Relaxed crystal structures

LiCrS2 (R3m), relaxed in r2SCAN:
{"group": "R3m", "cell": {"a": 3.478, "c": 18.67}, "sites": [["Li", "3a", 0, 0, 0], ["Cr", "3a", 0, 0, 0.833], ["S", "3a", 0, 0, 0.4278], ["S", "3a", 0, 0, 0.2385]]}

LuCrSeS (Cm), relaxed in r2SCAN:
{"group": "Cm", "cell": {"a": 6.787, "b": 3.962, "c": 7.155, "beta": 106.64}, "sites": [["Lu", "2a", 0, 0, 0], ["Cr", "2a", 0.1321, 0, 0.4598], ["Se", "2a", 0.7438, 0, 0.2595], ["S", "2a", 0.2775, 0, 0.809]]}

LuCrSeS (R3m), relaxed in r2SCAN:
{"group": "R3m", "cell": {"a": 4.006, "c": 23.353}, "sites": [["Cr", "3a", 0, 0, 0], ["Lu", "3a", 0, 0, 0.4932], ["S", "3a", 0, 0, 0.1013], ["Se", "3a", 0, 0, 0.8936]]}

CuCrSe2 (R3m), relaxed in HSE06:
{"group": "R3m", "cell": {"a": 3.722, "c": 19.306}, "sites": [["Cu", "3a", 0, 0, 0], ["Cr", "3a", 0, 0, 0.1443], ["Se", "3a", 0, 0, 0.4008], ["Se", "3a", 0, 0, 0.8785]]}

AuCrSeS (R3m), relaxed in r2SCAN:
{"group": "R3m", "cell": {"a": 3.631, "c": 21.886}, "sites": [["Au", "3a", 0, 0, 0], ["Cr", "3a", 0, 0, 0.4934], ["S", "3a", 0, 0, 0.1048], ["Se", "3a", 0, 0, 0.8896]]}
